Relaxed point defects in Sr3Ba3InScIr2O12 (R32)

Each is one defect in a periodic cell, named by the atoms that it adds and removes. Nearby atoms may have rearranged, and its site needn't be the most stable one. Unless it was free, the lattice is the bulk crystal's, which may come from another functional.

One interstitial Sc atom (Ba9In3Ir6O36Sc4Sr9, charge +2, atomic moments summing to 0.7 μB), loosely relaxed in r2SCAN:
67
Lattice="4.9684 -8.6056 0 -4.9684 -8.6056 0 0 0 -11.4535" pbc="T T T"
Sr -1.349 -8.591 -11.443
In 4.946 -8.584 -11.432
Sr 3.112 -5.453 -11.449
O 0.547 -12.932 -11.054
O -1.618 -11.293 -11.07
O 0.947 -10.274 -11.007
Ir -0.036 -5.747 -10.578
O -0.677 -15.754 -9.863
O 3.959 -9.89 -9.945
O -3.418 -8.798 -9.894
Sc -0.15 -11.479 -9.62
Ba 1.781 -8.224 -9.569
Ba -3.179 -6.091 -9.582
Ba 1.227 -2.881 -9.545
O -1.086 -4.365 -9.444
O -0.691 -7.2 -9.193
O 1.603 -5.557 -9.234
Ir 4.908 -8.652 -8.512
Sr 2.752 -11.247 -8.307
O 0.784 -12.75 -8.167
O 0.501 -10.009 -8.196
O -1.656 -11.611 -8.042
Sr -1.364 -14.279 -7.663
Sr -1.781 -8.833 -7.692
In -0.035 -5.63 -7.654
O -3.987 -7.349 -7.222
O 3.418 -8.523 -7.075
O 0.35 -1.546 -7.1
Ir -0.022 -11.424 -6.805
O -0.974 -6.983 -6.038
O 1.677 -5.823 -6.024
Sc 3.689 -10.611 -5.786
Ba 1.221 -8.459 -5.773
Ba -3.039 -11.766 -5.698
O 1.768 -11.167 -5.748
Sc -4.805 -8.385 -5.699
Ba -3.058 -5.324 -5.733
O -0.699 -3.855 -5.485
O -0.856 -10.118 -5.364
O -0.541 -12.879 -5.349
Ir 0.041 -5.681 -4.66
O -3.884 -9.73 -4.301
O 3.517 -9.213 -4.31
O 0.55 -15.674 -4.213
In -0.028 -11.426 -3.833
Sr -1.775 -8.266 -3.797
Sr 3.146 -5.927 -3.786
O 0.719 -7.202 -3.455
O -1.52 -5.644 -3.308
O 1.013 -4.526 -3.271
Sr -1.154 -3.169 -3.157
Ir 0.01 -0.028 -2.908
O -0.971 -12.75 -2.315
O 1.558 -11.654 -2.325
O -0.649 -9.97 -2.295
Ba 1.255 -14.358 -1.898
Ba -3.082 -11.119 -1.87
Ba 1.851 -8.946 -1.923
Sc 0.047 -5.839 -1.859
O -3.397 -8.383 -1.537
O 3.983 -7.333 -1.541
O -0.617 -1.468 -1.49
Ir -0.024 -11.476 -0.94
O -1.578 -5.959 -0.461
O 0.556 -4.308 -0.489
O 0.932 -7.066 -0.417
Sr 3.087 -11.801 -0.057

One interstitial Ir atom (Ba9In3Ir7O36Sc3Sr9, charge +3), loosely relaxed in r2SCAN:
67
Lattice="4.9684 -8.6056 0 -4.9684 -8.6056 0 0 0 -11.4535" pbc="T T T"
Sr 3.078 -11.762 -11.273
O 0.613 -12.909 -11.02
O -1.568 -11.301 -11.027
O 0.924 -10.232 -11.03
Ir 0.006 -5.732 -10.552
O -0.658 -15.714 -9.993
O -3.353 -8.743 -10
O 4.047 -9.886 -9.936
Sc -0.011 -11.452 -9.565
Ba 1.84 -8.247 -9.605
Ba -3.119 -6.032 -9.561
Ba 1.33 -2.846 -9.571
O -0.629 -7.188 -9.179
O 1.617 -5.534 -9.194
O -0.913 -4.422 -9.175
Ir -4.921 -8.532 -8.631
O 0.974 -12.663 -8.079
O 0.658 -10.009 -8.113
O -1.505 -11.606 -8.025
Sr 3.092 -11.101 -7.891
Sr -1.299 -14.285 -7.685
Sr -1.797 -8.83 -7.687
In 0.022 -5.707 -7.669
O -4.144 -9.91 -7.325
O 3.454 -8.257 -7.312
O -4.005 -7.253 -7.286
Ir 0.053 -11.408 -6.74
O -0.963 -6.907 -6.142
O 1.568 -5.77 -6.127
Sc 0.015 -17.165 -5.904
Ba 1.268 -8.486 -5.875
Ba -3.083 -11.757 -5.77
O -0.743 -4.045 -5.848
Ba 1.827 -14.009 -5.689
O -0.608 -12.885 -5.359
O 1.64 -11.251 -5.38
O -0.905 -10.121 -5.364
Ir 3.593 -10.784 -5.093
Ir 0.008 -5.7 -4.706
O 0.503 -1.492 -4.396
O 0.617 -15.92 -4.319
O 3.343 -8.893 -4.349
In -0.01 -11.469 -3.802
Sr -1.758 -8.288 -3.823
Sr 3.161 -5.987 -3.838
O 0.678 -7.229 -3.516
O -1.526 -5.777 -3.327
O 1.041 -4.616 -3.296
Ir 4.874 -8.715 -2.971
Sr -1.134 -3.41 -2.811
O -0.946 -12.803 -2.28
O -0.664 -10.018 -2.285
O 1.55 -11.705 -2.235
Ba 1.267 -14.426 -1.886
Ba -3.069 -11.174 -1.895
Ba 1.82 -8.978 -1.947
Sc 0.079 -5.903 -1.858
O -3.421 -8.514 -1.679
O 4.026 -7.332 -1.644
O -0.707 -1.47 -1.461
Ir -0.018 -11.496 -0.91
O 0.561 -4.309 -0.497
O 0.946 -7.051 -0.411
O -1.541 -5.958 -0.446
In 4.962 -8.596 -0.053
Sr -1.809 -14.048 -0.022
Sr -1.32 -8.623 -0.001

One interstitial Ir atom (Ba9In3Ir7O36Sc3Sr9, charge +2, atomic moments summing to 1 μB), loosely relaxed in r2SCAN:
67
Lattice="4.9684 -8.6056 0 -4.9684 -8.6056 0 0 0 -11.4535" pbc="T T T"
Sr 3.076 -11.759 -11.27
O 0.618 -12.911 -11.017
O -1.572 -11.303 -11.024
O 0.926 -10.23 -11.026
Ir 0.006 -5.734 -10.552
O -0.662 -15.703 -10.004
O -3.343 -8.746 -10.002
O 4.042 -9.886 -9.934
Sc -0.012 -11.459 -9.565
Ba 1.847 -8.244 -9.594
Ba -3.119 -6.044 -9.562
Ba 1.319 -2.836 -9.572
O -0.63 -7.193 -9.175
O 1.613 -5.529 -9.189
O -0.921 -4.419 -9.175
Ir -4.924 -8.528 -8.628
O 0.972 -12.67 -8.089
O 0.648 -10.01 -8.116
O -1.517 -11.624 -8.047
Sr 3.086 -11.102 -7.884
Sr -1.296 -14.291 -7.687
Sr -1.806 -8.842 -7.687
In 0.013 -5.703 -7.666
O -4.137 -9.914 -7.312
O 3.44 -8.246 -7.302
O -4.008 -7.242 -7.292
Ir 0.043 -11.417 -6.744
O -0.971 -6.915 -6.149
O 1.569 -5.777 -6.135
Sc 0.014 -17.159 -5.911
Ba 1.262 -8.492 -5.878
O -0.75 -4.046 -5.89
Ba -3.088 -11.763 -5.768
Ba 1.826 -14.005 -5.692
O -0.613 -12.896 -5.361
O 1.634 -11.245 -5.363
O -0.916 -10.121 -5.358
Ir 3.601 -10.77 -5.079
Ir 0.007 -5.709 -4.709
O 0.526 -1.48 -4.392
O 0.623 -15.911 -4.318
O 3.345 -8.866 -4.347
In -0.009 -11.47 -3.809
Sr -1.768 -8.284 -3.825
Sr 3.158 -5.996 -3.844
O 0.678 -7.237 -3.502
O -1.527 -5.78 -3.322
O 1.045 -4.62 -3.295
Ir 4.885 -8.705 -2.963
Sr -1.123 -3.413 -2.814
O -0.946 -12.804 -2.291
O -0.66 -10.012 -2.296
O 1.561 -11.708 -2.243
Ba 1.265 -14.422 -1.887
Ba -3.066 -11.17 -1.895
Ba 1.831 -8.984 -1.946
Sc 0.081 -5.908 -1.862
O -3.407 -8.507 -1.656
O 4.028 -7.323 -1.627
O -0.696 -1.474 -1.449
Ir -0.015 -11.497 -0.912
O 0.562 -4.309 -0.499
O 0.952 -7.054 -0.414
O -1.54 -5.962 -0.449
In 0.001 -17.197 -0.046
Sr -1.809 -14.043 -0.022
Sr -1.314 -8.628 -0.004

One interstitial In atom (Ba9In4Ir6O36Sc3Sr9, charge +3), loosely relaxed in r2SCAN:
67
Lattice="4.9684 -8.6056 0 -4.9684 -8.6056 0 0 0 -11.4535" pbc="T T T"
O 0.65 -12.978 -11.044
O -1.516 -11.269 -10.994
O 0.979 -10.271 -11.024
Ir 0.024 -5.766 -10.566
O -3.333 -8.788 -9.95
O -0.638 -15.796 -9.914
O 4.091 -9.934 -9.906
Sc 0.066 -11.59 -9.607
Ba 1.893 -8.327 -9.586
Ba 1.28 -2.947 -9.594
Ba -3.112 -6.085 -9.537
O -0.617 -7.251 -9.233
O 1.599 -5.606 -9.172
O -0.954 -4.476 -9.187
Ir -4.904 -8.63 -8.54
Sr -1.582 -9.202 -8.287
O -1.528 -11.753 -8.149
O 0.682 -10.133 -8.129
O 0.923 -12.785 -8.009
Sr -1.349 -14.357 -7.69
Sr 3.077 -11.244 -7.71
In -0.044 -5.787 -7.669
O 3.371 -8.524 -7.262
O -4.136 -9.933 -7.147
O -4.047 -7.378 -7.146
Ir -0.047 -11.491 -6.747
O 1.519 -6.008 -6.153
O -1.125 -7.167 -6.069
O -0.728 -4.33 -6.138
In -2.683 -8.634 -5.751
Ba 1.782 -3.342 -5.796
Ba 1.781 -13.926 -5.681
Ba 1.191 -8.636 -5.74
Sc 4.668 -8.626 -5.736
O -1.121 -10.1 -5.413
O -0.731 -12.935 -5.343
O 1.516 -11.262 -5.325
Ir -0.048 -5.777 -4.733
O -4.027 -9.868 -4.335
O -4.175 -7.31 -4.328
O 3.368 -8.762 -4.217
In -0.045 -11.483 -3.81
Sr 3.079 -6.023 -3.77
Sr -1.352 -2.912 -3.786
O 0.919 -4.482 -3.469
O 0.678 -7.138 -3.351
O -1.531 -5.522 -3.332
Sr -1.586 -8.078 -3.211
Ir -4.908 -8.635 -2.941
O -0.957 -12.791 -2.293
O 1.599 -11.668 -2.305
O -0.617 -10.018 -2.246
Ba 1.28 -14.321 -1.888
Ba -3.114 -11.182 -1.936
Ba 1.891 -8.944 -1.895
Sc 0.062 -5.683 -1.875
O 4.084 -7.334 -1.575
O -0.633 -1.476 -1.568
O -3.332 -8.473 -1.536
Ir 0.023 -11.503 -0.912
O 0.971 -7.004 -0.454
O -1.517 -5.987 -0.482
O 0.659 -4.297 -0.435
Sr -1.799 -14.087 -0.005
In -4.942 -8.635 -0.016
Sr -1.25 -8.63 -0.016
Sr -1.796 -3.182 -0.02

One interstitial In atom (Ba9In4Ir6O36Sc3Sr9, charge +1), loosely relaxed in r2SCAN:
67
Lattice="4.9684 -8.6056 0 -4.9684 -8.6056 0 0 0 -11.4535" pbc="T T T"
O -1.645 -11.335 -11.068
O 0.637 -12.88 -10.956
O 0.886 -10.233 -10.917
Ir 0.028 -5.761 -10.569
O -0.659 -15.742 -9.953
O 4.054 -9.868 -10.042
O -3.336 -8.786 -9.965
Sc -0.286 -11.497 -9.559
Ba -3.144 -6.121 -9.603
Ba 1.84 -8.195 -9.513
Ba 1.232 -2.846 -9.526
O -0.96 -4.473 -9.265
O -0.641 -7.2 -9.184
O 1.607 -5.538 -9.179
Sr 2.402 -11.361 -9.079
Ir -4.917 -8.558 -8.574
O 0.708 -12.82 -8.116
O 0.475 -10.044 -8.124
O -1.653 -11.633 -7.996
Sr -1.318 -14.32 -7.624
Sr -1.78 -8.866 -7.615
In 0.026 -5.74 -7.643
O -3.965 -7.276 -7.272
O -4.113 -9.877 -7.163
O 3.533 -8.218 -7.178
Ir -0.028 -11.48 -6.695
In -1.157 -2.232 -6.684
O -0.901 -7.039 -6.102
O 1.64 -5.932 -6.106
O -0.534 -4.305 -6.035
Ba 1.352 -8.646 -5.776
Ba -3.076 -5.345 -5.793
Ba -3.023 -11.802 -5.653
Sc -4.849 -8.44 -5.701
O -0.639 -12.972 -5.324
O -0.915 -10.147 -5.319
O 1.548 -11.337 -5.228
Ir 0.073 -5.778 -4.721
O -4.024 -9.853 -4.282
O 3.478 -8.748 -4.287
O 0.729 -15.724 -4.239
In 0.003 -11.483 -3.767
Sr -1.745 -8.297 -3.821
Sr 3.174 -6.053 -3.826
Sr -1.289 -2.938 -3.697
O 0.671 -7.249 -3.386
O -1.49 -5.548 -3.37
O 1.015 -4.534 -3.366
Ir -4.92 -8.602 -2.936
O -0.908 -12.797 -2.258
O -0.625 -10.002 -2.255
O 1.657 -11.662 -2.204
Ba 1.314 -14.368 -1.934
Ba -3.082 -11.158 -1.932
Ba 1.878 -8.951 -1.89
Sc 0.075 -5.813 -1.941
O -3.327 -8.448 -1.551
O 4.054 -7.307 -1.555
O -0.614 -1.51 -1.626
Ir 0.019 -11.483 -0.873
O -1.506 -5.953 -0.485
O 0.664 -4.338 -0.484
O 0.996 -7.031 -0.43
Sr -1.627 -3.319 -0.356
In -4.935 -8.599 -0.049
Sr -1.299 -8.609 -0.02
Sr 3.148 -5.461 -0.036

One interstitial In atom (Ba9In4Ir6O36Sc3Sr9, charge +2, atomic moments summing to 0.9 μB), loosely relaxed in r2SCAN:
67
Lattice="4.9684 -8.6056 0 -4.9684 -8.6056 0 0 0 -11.4535" pbc="T T T"
O 0.655 -12.983 -11.046
O -1.519 -11.279 -10.986
O 0.97 -10.27 -11.013
Ir 0.02 -5.767 -10.578
O -0.654 -15.784 -9.934
O 4.064 -9.954 -9.93
O -3.359 -8.799 -9.944
Sc 0.071 -11.598 -9.59
Ba 1.888 -8.32 -9.589
Ba 1.272 -2.938 -9.581
Ba -3.117 -6.107 -9.544
O -0.62 -7.267 -9.27
O 1.603 -5.6 -9.191
O -0.957 -4.479 -9.199
Ir -0.001 -0.031 -8.555
Sr -1.567 -9.203 -8.291
O -1.517 -11.748 -8.127
O 0.694 -10.143 -8.122
O 0.948 -12.802 -8.046
Sr -1.338 -14.35 -7.669
Sr 3.1 -11.245 -7.674
In -0.004 -5.761 -7.679
O 3.328 -8.533 -7.27
O -4.189 -7.334 -7.183
O 0.673 -1.391 -7.188
Ir -0.001 -11.523 -6.731
O -0.963 -7.039 -6.157
O 1.59 -5.951 -6.133
O -0.681 -4.292 -6.129
Ba 1.808 -3.288 -5.775
Ba 1.805 -13.983 -5.699
In -2.641 -8.637 -5.739
Ba 1.216 -8.632 -5.744
Sc 4.671 -8.629 -5.737
O -0.68 -12.974 -5.352
O 1.585 -11.317 -5.346
O -0.966 -10.226 -5.331
Ir -0.002 -5.746 -4.751
O 0.634 -15.86 -4.286
O -4.183 -9.924 -4.295
O 3.323 -8.75 -4.209
In -0.005 -11.506 -3.803
Sr 3.105 -6.022 -3.807
Sr -1.341 -2.918 -3.81
O 0.694 -7.127 -3.359
O -1.518 -5.523 -3.355
O 0.946 -4.466 -3.434
Sr -1.57 -8.066 -3.19
Ir -0.008 -0.025 -2.923
O -0.958 -12.787 -2.283
O 1.604 -11.669 -2.29
O -0.618 -10.001 -2.212
Ba 1.269 -14.327 -1.903
Ba -3.118 -11.161 -1.934
Ba 1.891 -8.95 -1.887
Sc 0.071 -5.671 -1.892
O -3.362 -8.464 -1.538
O 4.058 -7.314 -1.548
O -0.649 -1.49 -1.547
Ir 0.02 -11.502 -0.903
O 0.964 -7.003 -0.467
O -1.519 -5.983 -0.496
O 0.661 -4.289 -0.434
Sr -1.803 -14.084 -0.007
Sr -1.264 -8.634 -0.012
Sr -1.8 -3.185 -0.021
In 0.012 -0.03 -0.014

O in place of one Ba atom (Ba8In3Ir6O37Sc3Sr9, charge -2), loosely relaxed in r2SCAN:
66
Lattice="4.9684 -8.6056 0 -4.9684 -8.6056 0 0 0 -11.4535" pbc="T T T"
Sr 3.15 -11.739 -11.428
Sr -1.278 -8.614 -11.425
O 0.679 -12.91 -11.046
O -1.543 -11.323 -11.034
O 0.931 -10.197 -11.032
Ir 0.032 -5.734 -10.551
O -0.648 -15.718 -9.95
O -3.361 -8.781 -10.008
O 4.017 -9.901 -9.944
Sc 0.015 -11.528 -9.565
Ba 1.854 -8.299 -9.471
Ba -3.087 -6.101 -9.545
Ba 1.316 -2.819 -9.514
O -0.617 -7.232 -9.193
O 1.644 -5.562 -9.201
O -0.918 -4.413 -9.184
Ir -4.942 -8.597 -8.572
O 0.917 -12.841 -8.123
O -1.53 -11.74 -8.097
O 0.68 -10.176 -8.121
Sr -1.329 -14.389 -7.639
In 0.039 -5.658 -7.649
Sr 3.064 -10.982 -7.458
Sr -1.424 -8.818 -7.432
O 3.457 -8.385 -7.215
O -4.007 -7.351 -7.224
O 0.602 -1.436 -7.213
Ir 0.033 -11.603 -6.756
O -0.984 -6.796 -6.174
O 1.59 -5.783 -6.122
O -0.662 -4.127 -6.097
Sc -4.953 -8.593 -5.751
Ba -3.125 -5.428 -5.758
Ba 1.809 -3.17 -5.75
O -0.682 -13.025 -5.364
O -0.939 -10.41 -5.42
O 1.59 -11.432 -5.334
O -0.242 -9.088 -5.313
Ir -0.007 -5.631 -4.749
O 0.658 -15.764 -4.259
O -3.954 -9.826 -4.27
O 3.476 -8.802 -4.28
Sr 3.034 -6.2 -4.012
In 0.072 -11.561 -3.803
Sr -1.318 -2.833 -3.836
Sr -1.722 -8.138 -3.746
O -1.56 -5.485 -3.372
O 0.901 -4.373 -3.373
O 0.642 -7.013 -3.35
Ir -4.926 -8.601 -2.926
O -0.926 -12.804 -2.294
O 1.652 -11.646 -2.26
O -0.642 -10.024 -2.338
Ba 1.811 -8.905 -2.089
Ba 1.284 -14.35 -1.912
Ba -3.098 -11.121 -1.924
Sc 0.017 -5.662 -1.906
O 4.013 -7.309 -1.556
O -0.652 -1.482 -1.557
O -3.319 -8.415 -1.513
Ir 0.02 -11.473 -0.927
O 0.957 -6.993 -0.463
O -1.535 -5.897 -0.444
O 0.666 -4.272 -0.414
In 4.957 -8.603 -0.03
Sr 3.135 -5.458 -0.037

O in place of one Ba atom (Ba8In3Ir6O37Sc3Sr9, charge -4), loosely relaxed in r2SCAN:
66
Lattice="4.9684 -8.6056 0 -4.9684 -8.6056 0 0 0 -11.4535" pbc="T T T"
Sr 3.077 -11.82 -11.413
Sr 3.051 -5.436 -11.412
In 4.825 -8.636 -11.345
O 0.583 -13.03 -11.011
O -1.604 -11.366 -10.983
O 0.911 -10.325 -11.011
Ir -0.077 -5.72 -10.547
O -3.464 -8.834 -9.89
O -0.76 -15.775 -9.822
O 3.958 -9.994 -9.825
Sc -0.037 -11.629 -9.518
Ba 1.73 -8.347 -9.542
O -0.919 -7.307 -9.508
Ba -3.211 -6.149 -9.502
Ba 1.266 -2.884 -9.454
O 1.595 -5.542 -9.218
O -0.989 -4.499 -9.067
Ir 4.919 -8.665 -8.447
O 0.806 -10.378 -8.187
O 0.773 -12.988 -8.011
O -1.572 -11.741 -8.028
Sr -1.446 -14.477 -7.564
In 0.034 -5.861 -7.569
Sr 3.115 -11.165 -7.534
Sr -1.533 -8.77 -7.485
O 0.683 -7.8 -7.522
O -4.074 -7.404 -7.114
O 0.613 -1.468 -7.134
O 3.406 -8.541 -7.022
Ir 0.021 -11.57 -6.71
O -0.66 -4.192 -6.07
O -1.09 -6.864 -5.923
O 1.673 -5.77 -5.913
Ba -3.116 -11.704 -5.658
Ba 1.791 -14.09 -5.602
Sc 4.913 -8.625 -5.611
Sr 1.174 -8.509 -5.46
O -0.823 -10.153 -5.427
O 1.606 -11.304 -5.338
O -0.698 -12.901 -5.246
Ir -0.012 -5.6 -4.659
O 0.337 -15.723 -4.18
O 3.252 -8.788 -4.16
O 0.653 -1.346 -4.16
In -0.049 -11.397 -3.796
Sr 3.068 -5.968 -3.769
Sr -1.396 -2.836 -3.799
O 0.744 -7.009 -3.33
O -1.568 -5.298 -3.314
O 0.972 -4.366 -3.316
Ir 4.799 -8.602 -2.813
O -1.008 -12.803 -2.266
O 1.548 -11.667 -2.256
O -0.674 -10.055 -2.181
Ba 1.27 -14.422 -1.961
Ba -3.156 -11.032 -1.915
Ba 1.719 -8.906 -1.874
Sc -0.031 -5.667 -1.923
O -3.569 -8.43 -1.375
O 3.891 -7.285 -1.425
O -0.794 -1.494 -1.446
Ir -0.043 -11.551 -0.887
O 0.828 -6.974 -0.446
O -1.624 -5.862 -0.447
O 0.628 -4.241 -0.407
Sr -1.433 -8.607 -0.059

O in place of one Ba atom (Ba8In3Ir6O37Sc3Sr9, charge -3, atomic moments summing to 0.9 μB), loosely relaxed in r2SCAN:
66
Lattice="4.9684 -8.6056 0 -4.9684 -8.6056 0 0 0 -11.4535" pbc="T T T"
Sr 3.072 -11.808 -11.411
Sr 3.073 -5.432 -11.408
In 4.827 -8.632 -11.345
O 0.587 -13.017 -11.011
O -1.596 -11.353 -10.986
O 0.91 -10.308 -11
Ir -0.071 -5.709 -10.559
O -3.466 -8.829 -9.875
O -0.768 -15.768 -9.816
O 3.943 -9.973 -9.821
Sc -0.035 -11.611 -9.523
Ba 1.715 -8.331 -9.502
O -0.916 -7.275 -9.498
Ba -3.223 -6.143 -9.527
Ba 1.264 -2.872 -9.479
O 1.582 -5.54 -9.198
O -1.001 -4.478 -9.097
Ir 4.91 -8.655 -8.446
O 0.781 -10.345 -8.156
O 0.774 -12.977 -8.018
O -1.578 -11.724 -8.031
Sr -1.432 -14.453 -7.564
Sr 3.11 -11.16 -7.551
In 0.004 -5.821 -7.614
Sr -1.584 -8.805 -7.501
O 0.582 -7.771 -7.459
O -4.047 -7.416 -7.114
O 0.581 -1.476 -7.138
O 3.386 -8.509 -7.027
Ir 0.011 -11.571 -6.709
O -0.662 -4.244 -6.093
O 1.63 -5.796 -5.872
O -1.026 -6.872 -5.82
Ba -3.112 -11.686 -5.672
Ba 1.758 -14.085 -5.622
Sc 4.909 -8.626 -5.613
Sr 1.199 -8.585 -5.453
O -0.834 -10.164 -5.426
O -0.705 -12.924 -5.259
O 1.603 -11.317 -5.339
Ir -0.003 -5.637 -4.671
O 0.358 -15.731 -4.185
O 3.262 -8.791 -4.157
O 0.651 -1.354 -4.169
In -0.053 -11.409 -3.793
Sr -1.407 -2.815 -3.787
Sr 3.106 -5.997 -3.746
O 0.965 -4.393 -3.37
O 0.754 -7.017 -3.332
O -1.527 -5.309 -3.35
Ir 4.813 -8.607 -2.812
O -0.996 -12.804 -2.261
O 1.555 -11.675 -2.259
O -0.666 -10.055 -2.188
Ba 1.287 -14.429 -1.965
Ba -3.148 -11.031 -1.937
Ba 1.728 -8.913 -1.859
Sc -0.012 -5.68 -1.897
O -3.563 -8.437 -1.369
O 3.906 -7.283 -1.43
O -0.785 -1.496 -1.45
Ir -0.035 -11.543 -0.887
O -1.608 -5.858 -0.464
O 0.845 -6.975 -0.437
O 0.647 -4.246 -0.43
Sr -1.429 -8.617 -0.051

O in place of one Sr atom (Ba9In3Ir6O37Sc3Sr8, charge -2), loosely relaxed in r2SCAN:
66
Lattice="4.9684 -8.6056 0 -4.9684 -8.6056 0 0 0 -11.4535" pbc="T T T"
Sr -1.775 -14.05 -11.44
Sr 3.174 -11.709 -11.444
In -4.939 -8.614 -11.444
O 0.601 -13.029 -11.041
O -1.525 -11.552 -11.035
O 1.078 -10.42 -11.023
Ir 0.006 -5.629 -10.463
O -0.704 -15.75 -9.906
O 3.98 -9.898 -9.903
O -3.445 -8.791 -9.842
Sc 0.002 -11.528 -9.609
Ba 1.709 -8.33 -9.595
Ba -3.065 -6.146 -9.632
Ba 1.333 -2.83 -9.563
O 1.635 -5.569 -9.112
O -0.909 -4.341 -9.11
O -0.643 -7.071 -9.026
Ir 4.906 -8.611 -8.531
O 0.908 -12.784 -8.117
O -1.57 -11.624 -8.081
O 0.617 -10.061 -8.095
Sr -1.819 -8.885 -7.713
Sr -1.308 -14.374 -7.645
Sr 3.123 -11.161 -7.629
In 0.021 -5.683 -7.563
O 3.345 -8.413 -7.174
O -4.074 -7.357 -7.189
O 0.573 -1.45 -7.182
Ir -0.005 -11.499 -6.761
O -0.946 -7.058 -6.062
O 1.623 -5.865 -6.063
O -0.692 -4.231 -6.061
Ba -3.127 -11.766 -5.701
Ba 1.259 -8.619 -5.726
Sc 4.931 -8.617 -5.712
Ba -3.132 -5.47 -5.727
O -0.67 -12.993 -5.397
O 1.617 -11.352 -5.388
O -0.954 -10.179 -5.389
Ir 0.006 -5.726 -4.701
O 0.528 -15.764 -4.253
O 3.36 -8.867 -4.28
O -4.052 -9.858 -4.238
In 0.017 -11.567 -3.878
Sr 3.115 -6.071 -3.797
Sr -1.295 -2.877 -3.803
Sr -1.745 -8.338 -3.627
O 0.745 -7.139 -3.425
O -1.571 -5.665 -3.365
O 0.87 -4.436 -3.333
Ir 4.906 -8.62 -2.904
O -0.609 -10.177 -2.414
O -0.947 -12.876 -2.313
O 1.638 -11.717 -2.337
Ba 1.31 -14.392 -1.876
Ba 1.763 -9.014 -1.897
Sc -0.083 -5.756 -1.855
Ba -3.06 -11.099 -1.814
O -3.449 -8.425 -1.593
O 3.95 -7.335 -1.511
O -0.653 -1.501 -1.531
Ir 0.032 -11.585 -0.95
O -0.221 -7.729 -0.935
O -1.565 -5.497 -0.366
O 0.736 -4.303 -0.4
O 0.91 -6.905 -0.316

O in place of one Sr atom (Ba9In3Ir6O37Sc3Sr8, charge -4), loosely relaxed in r2SCAN:
66
Lattice="4.9684 -8.6056 0 -4.9684 -8.6056 0 0 0 -11.4535" pbc="T T T"
In 4.929 -8.637 -11.416
O 0.667 -13.015 -11.011
O -1.512 -11.561 -11.011
O 1.027 -10.38 -11.017
Ir 0.069 -5.603 -10.455
O -0.678 -15.745 -9.873
O 3.971 -9.903 -9.863
O -3.434 -8.8 -9.822
Sc 0.017 -11.532 -9.605
Ba 1.718 -8.274 -9.603
Ba -3.018 -6.151 -9.623
Ba 1.338 -2.838 -9.535
O 1.681 -5.546 -9.072
O -0.935 -4.351 -9.065
O -0.599 -7.103 -9.017
Ir 4.926 -8.611 -8.505
O 0.926 -12.795 -8.114
O -1.548 -11.623 -8.073
O 0.632 -10.063 -8.091
Sr -1.792 -8.893 -7.705
Sr -1.283 -14.381 -7.632
Sr 3.132 -11.153 -7.618
In 0.038 -5.679 -7.567
O 3.361 -8.404 -7.159
O -4.046 -7.369 -7.166
O 0.583 -1.448 -7.156
Ir 0.016 -11.507 -6.758
O -0.936 -7.042 -6.077
O 1.668 -5.879 -6.097
O -0.682 -4.2 -6.088
Ba -3.118 -11.781 -5.687
Ba 1.263 -8.602 -5.708
Sc 4.932 -8.629 -5.679
Ba -3.089 -5.474 -5.711
O -0.64 -13.017 -5.407
O 1.637 -11.361 -5.393
O -0.937 -10.198 -5.406
Ir 0.057 -5.673 -4.718
O 3.349 -8.852 -4.311
O 0.598 -15.809 -4.218
O -4.102 -9.906 -4.223
In 0.061 -11.637 -3.874
Sr 3.161 -6.086 -3.751
Sr -1.819 -8.393 -3.66
Sr -1.305 -2.877 -3.743
O 0.926 -7.074 -3.526
O -1.549 -5.4 -3.454
O 0.982 -4.401 -3.403
Ir 4.848 -8.655 -2.882
O -0.648 -10.308 -2.454
O -0.869 -12.961 -2.273
O 1.631 -11.745 -2.306
Ba 1.468 -14.518 -1.826
Ba -3.085 -11.147 -1.803
Ba 1.467 -8.863 -1.785
Sc -0.123 -5.947 -1.793
O -0.983 -7.615 -1.725
O -3.58 -8.547 -1.531
O 3.939 -7.362 -1.513
O -0.792 -1.494 -1.546
Ir 0.039 -11.625 -0.945
O 1.219 -6.751 -0.287
O -1.551 -5.44 -0.258
O 0.695 -4.167 -0.295
Sr -1.752 -14.058 -0.002
Sr 3.15 -11.69 -0.008

O in place of one Sr atom (Ba9In3Ir6O37Sc3Sr8, charge -3, atomic moments summing to 0.9 μB), loosely relaxed in r2SCAN:
66
Lattice="4.9684 -8.6056 0 -4.9684 -8.6056 0 0 0 -11.4535" pbc="T T T"
In 4.932 -8.643 -11.414
O 0.699 -13.014 -11.021
O -1.508 -11.583 -11.011
O 1.025 -10.376 -11.02
Ir 0.065 -5.612 -10.451
O -0.684 -15.751 -9.869
O 3.972 -9.916 -9.864
O -3.438 -8.805 -9.82
Sc 0.021 -11.535 -9.605
Ba 1.732 -8.293 -9.598
Ba -3.042 -6.16 -9.6
Ba 1.341 -2.835 -9.536
O 1.66 -5.545 -9.079
O -0.927 -4.372 -9.067
O -0.596 -7.112 -9.027
Ir 4.92 -8.619 -8.504
O 0.924 -12.795 -8.108
O -1.549 -11.629 -8.07
O 0.63 -10.068 -8.09
Sr -1.795 -8.905 -7.717
Sr -1.294 -14.377 -7.634
Sr 3.135 -11.165 -7.622
In 0.03 -5.699 -7.566
O 3.354 -8.411 -7.159
O -4.057 -7.372 -7.165
O 0.578 -1.454 -7.155
Ir 0.013 -11.508 -6.755
O -0.936 -7.036 -6.058
O 1.646 -5.878 -6.08
O -0.664 -4.226 -6.064
Ba -3.114 -11.773 -5.688
Ba 1.26 -8.622 -5.722
Sc 4.925 -8.628 -5.685
Ba -3.111 -5.47 -5.722
O -0.648 -13.016 -5.401
O 1.637 -11.358 -5.392
O -0.941 -10.198 -5.399
Ir 0.055 -5.674 -4.706
O 3.338 -8.81 -4.292
O 0.609 -15.812 -4.218
O -4.117 -9.91 -4.22
In 0.06 -11.632 -3.87
Sr 3.191 -6.091 -3.752
Sr -1.865 -8.436 -3.691
Sr -1.321 -2.83 -3.748
O 0.878 -7.052 -3.537
O -1.523 -5.364 -3.479
O 0.978 -4.427 -3.366
Ir 4.853 -8.648 -2.877
O -0.649 -10.298 -2.443
O -0.86 -12.96 -2.276
O 1.638 -11.735 -2.303
Ba 1.477 -14.517 -1.839
Ba -3.079 -11.141 -1.786
Ba 1.473 -8.863 -1.777
O -0.943 -7.539 -1.814
Sc -0.063 -5.846 -1.81
O -3.563 -8.544 -1.531
O 3.949 -7.354 -1.509
O -0.79 -1.485 -1.539
Ir 0.047 -11.626 -0.944
O 1.192 -6.739 -0.277
O 0.662 -4.175 -0.308
O -1.521 -5.512 -0.243
Sr -1.727 -14.071 0.001
Sr 3.14 -11.701 -0.009
